Relaxed surfaces of SrSnGeO5 (P-1)

Miller indices refer to the conventional cell with roughly a = 5.9 Å, b = 5.7 Å, c = 7.3 Å, alpha = 100.4°, beta = 106.5°, gamma = 107.1°. A slab's termination, or an adsorbate's site, needn't be the most stable one. Unless it was free, the lattice is the bulk crystal's, which may come from another functional.

A (110) slab (8 Ge, 40 O, 8 Sn and 8 Sr atoms), relaxed in r2SCAN+rVV10:
64
Lattice="7.2837 0 0 0.3923 9.2861 0 0 0 27.1669" pbc="T T F"
O 6.167 8.598 7.824
O 2.253 0.807 7.895
O 1.187 6.655 8.207
O 4.738 2.587 8.321
O 3.499 5.301 8.423
O 7.129 3.971 8.48
Sr 7.088 1.38 8.565
Sr 3.685 7.875 8.562
Ge 7.059 7.537 8.829
Ge 3.273 1.754 8.907
Sn 5.229 4.449 8.965
Sn 1.605 4.844 8.979
O 5.857 6.366 9.468
O 2.196 2.994 9.626
O 3.946 0.577 10.051
O 0.552 8.572 10.051
O 4.926 4.104 10.918
O 1.284 5.373 10.917
O 6.755 1.905 11.182
O 3.479 7.325 11.263
Sn 7.251 0.019 11.96
O 1.798 0.738 11.965
Ge 5.546 2.867 12.02
Sr 5.943 6.165 11.996
Sn 3.999 9.259 11.971
Sr 1.788 3.129 12.1
Ge 2.199 6.42 12.05
O 5.828 8.565 12.184
O 4.184 1.945 12.617
O 0.933 7.427 12.727
O 6.434 3.849 13.193
O 2.873 5.258 13.179
O 6.974 0.775 13.974
O 3.644 8.652 13.987
O 5.584 6.483 14.44
O 1.94 2.679 14.55
O 0.689 5.345 14.983
Sr 4.336 1.495 15.067
Ge 0.578 1.757 15.147
Ge 4.317 7.49 15.116
O 4.326 3.886 15.202
Sn 6.157 4.605 15.207
Sn 2.518 4.651 15.196
Sr 0.573 7.745 15.171
O 3.038 6.585 15.904
O 6.653 2.719 15.984
O 1.198 0.52 16.249
O 5.232 8.537 16.25
O 2.178 4.047 17.116
O 5.965 5.338 17.116
O 3.928 1.63 17.541
O 0.66 7.544 17.699
Sn 0.896 0.175 18.201
Sn 4.911 9.066 18.188
Ge 2.851 2.87 18.259
Ge 6.742 6.373 18.338
Sr 6.32 3.244 18.602
Sr 2.832 6.035 18.605
O 6.279 0.653 18.687
O 3.018 8.609 18.744
O 1.386 2.037 18.846
O 5.33 7.255 18.96
O 3.871 3.817 19.272
O 0.349 5.312 19.343

A (110) slab (12 Ge, 60 O, 12 Sn and 12 Sr atoms), relaxed in r2SCAN+rVV10 with the first 32 atoms held:
96
Lattice="7.2837 0 0 0.3923 9.2861 0 0 0 33.4704" pbc="T T F"
O 7.029 0.715 14.005
O 3.703 8.74 14.004
O 5.583 6.512 14.427
O 1.944 2.661 14.55
O 0.66 5.344 15.049
Sr 4.376 1.504 15.105
Ge 4.342 7.55 15.126
Ge 0.622 1.698 15.193
Sn 2.482 4.624 15.159
Sn 6.124 4.624 15.159
Sr 0.588 7.744 15.213
O 4.305 3.904 15.27
O 3.02 6.587 15.769
O 6.665 2.736 15.892
O 1.262 0.508 16.315
O 5.22 8.533 16.314
O 2.151 4.078 17.155
O 5.869 5.339 17.157
O 4.032 1.85 17.579
O 0.785 7.285 17.702
O 6.392 0.682 18.201
Ge 2.791 2.887 18.277
Sr 3.217 6.128 18.257
Ge 6.747 6.322 18.345
Sn 1.323 9.248 18.311
Sn 4.965 9.248 18.311
Sr 6.32 3.082 18.365
O 3.145 8.528 18.421
O 1.469 1.925 18.921
O 5.506 7.36 19.044
O 3.668 3.871 19.465
O 7.386 5.132 19.467
O 6.184 8.612 7.832
O 2.266 0.802 7.905
O 1.195 6.659 8.197
O 4.747 2.587 8.312
O 3.506 5.305 8.409
O 7.138 3.97 8.469
Sr 7.102 1.379 8.583
Sr 3.696 7.88 8.576
Ge 7.072 7.542 8.829
Ge 3.286 1.755 8.911
Sn 5.237 4.452 8.944
Sn 1.613 4.846 8.965
O 5.861 6.368 9.449
O 2.204 2.998 9.617
O 3.967 0.589 10.061
O 0.565 8.557 10.066
O 4.929 4.104 10.894
O 1.283 5.379 10.9
O 6.767 1.905 11.209
O 3.5 7.315 11.297
O 1.812 0.731 11.938
Sn 7.271 0.008 11.983
Ge 5.54 2.877 12.007
Sr 5.951 6.18 11.97
Ge 2.202 6.405 12.047
Sn 4.018 9.273 11.986
Sr 1.769 3.112 12.085
O 5.844 8.568 12.169
O 4.194 1.959 12.635
O 0.952 7.412 12.75
O 6.408 3.891 13.172
O 2.836 5.197 13.156
O 4.288 0.695 20.299
O 0.969 8.675 20.314
O 2.853 6.46 20.721
O 6.502 2.627 20.836
O 5.245 5.304 21.301
Sr 1.644 1.474 21.386
Ge 1.603 7.467 21.423
Ge 5.157 1.709 21.463
O 1.601 3.855 21.533
Sn 3.426 4.578 21.487
Sn 7.071 4.599 21.484
Sr 5.138 7.692 21.5
O 0.305 6.557 22.173
O 3.93 2.681 22.262
O 5.768 0.481 22.576
O 2.522 8.493 22.571
O 6.729 3.997 23.409
O 3.24 5.315 23.404
O 1.209 1.588 23.853
O 5.228 7.504 24.021
Sn 5.46 0.133 24.526
Sn 2.192 9.026 24.505
Ge 0.127 2.831 24.56
Ge 4.017 6.33 24.642
Sr 3.595 3.207 24.887
Sr 7.393 5.992 24.895
O 3.559 0.616 25.001
O 7.583 8.567 25.061
O 5.95 1.999 25.158
O 2.61 7.212 25.274
O 1.147 3.784 25.565
O 4.905 5.26 25.639
